Relaxed crystal structures

PbO (P4/ncc), relaxed in HSE06+D3:
{"group": "P4/ncc", "origin": 1, "cell": {"a": 8.796, "c": 11.154}, "sites": [["Pb", "4c", 0, 0.5, 0.1298], ["Pb", "16g", 0.2124, 0.911, 0.0994], ["O", "4b", 0, 0, 0], ["O", "16g", 0.3036, 0.1055, -0.0211]]}

PbO (P4/ncc), relaxed in HSE06+D3:
{"group": "P4/ncc", "origin": 1, "cell": {"a": 8.818, "c": 21.317}, "sites": [["Pb", "4c", 0, 0.5, 0.1771], ["Pb", "16g", 0.2066, 0.9062, 0.1697], ["Pb", "4c", 0, 0.5, -0.0548], ["Pb", "16g", 0.9044, 0.795, 0.0619], ["O", "8e", 0, 0, 0.116], ["O", "16g", 0.3022, 0.1027, 0.1107], ["O", "16g", 0.1019, 0.6986, 0.1209]]}

PbO (P4/n), relaxed in HSE06+D3:
{"group": "P4/n", "origin": 1, "cell": {"a": 8.816, "c": 21.006}, "sites": [["Pb", "2c", 0, 0.5, 0.0557], ["Pb", "8g", 0.1995, 0.8997, 0.0563], ["Pb", "2c", 0, 0.5, 0.2954], ["Pb", "8g", 0.2048, 0.9061, 0.2886], ["Pb", "2c", 0, 0.5, -0.1729], ["Pb", "8g", 0.9032, 0.7947, 0.1787], ["Pb", "2c", 0, 0.5, 0.5716], ["Pb", "8g", 0.7848, 0.9132, 0.5516], ["O", "2a", 0, 0, 0], ["O", "8g", 0.2997, 0.1, 0.0003], ["O", "4f", 0, 0, 0.2333], ["O", "8g", 0.3022, 0.1029, 0.2295], ["O", "8g", 0.1009, 0.6991, 0.2382], ["O", "2b", 0, 0, 0.5], ["O", "8g", 0.6953, 0.1075, 0.486]]}

SnO (P4/ncc), relaxed in HSE06+D3:
{"group": "P4/ncc", "origin": 1, "cell": {"a": 8.4, "c": 10.73}, "sites": [["Sn", "4c", 0, 0.5, 0.1366], ["Sn", "16g", 0.2144, 0.9124, 0.0992], ["O", "4b", 0, 0, 0], ["O", "16g", 0.3035, 0.1069, -0.0244]]}

GeS (Pnma), relaxed in HSE06+D3:
{"group": "Pnma", "cell": {"a": 10.627, "b": 3.619, "c": 4.411}, "sites": [["Ge", "4c", 0.1253, 0.25, 0.1396], ["S", "4c", 0.847, 0.25, 0.5009]]}

PbO (P4/n), relaxed in HSE06+D3:
{"group": "P4/n", "origin": 1, "cell": {"a": 8.806, "c": 16.194}, "sites": [["Pb", "2c", 0, 0.5, 0.2324], ["Pb", "8g", 0.2049, 0.9052, 0.2245], ["Pb", "2c", 0, 0.5, -0.0744], ["Pb", "8g", 0.9033, 0.7957, 0.0815], ["Pb", "2c", 0, 0.5, 0.5929], ["Pb", "8g", 0.7848, 0.9132, 0.567], ["O", "4f", 0, 0, 0.1529], ["O", "8g", 0.3018, 0.1024, 0.1479], ["O", "8g", 0.1012, 0.6991, 0.1583], ["O", "2b", 0, 0, 0.5], ["O", "8g", 0.6955, 0.1073, 0.4818]]}
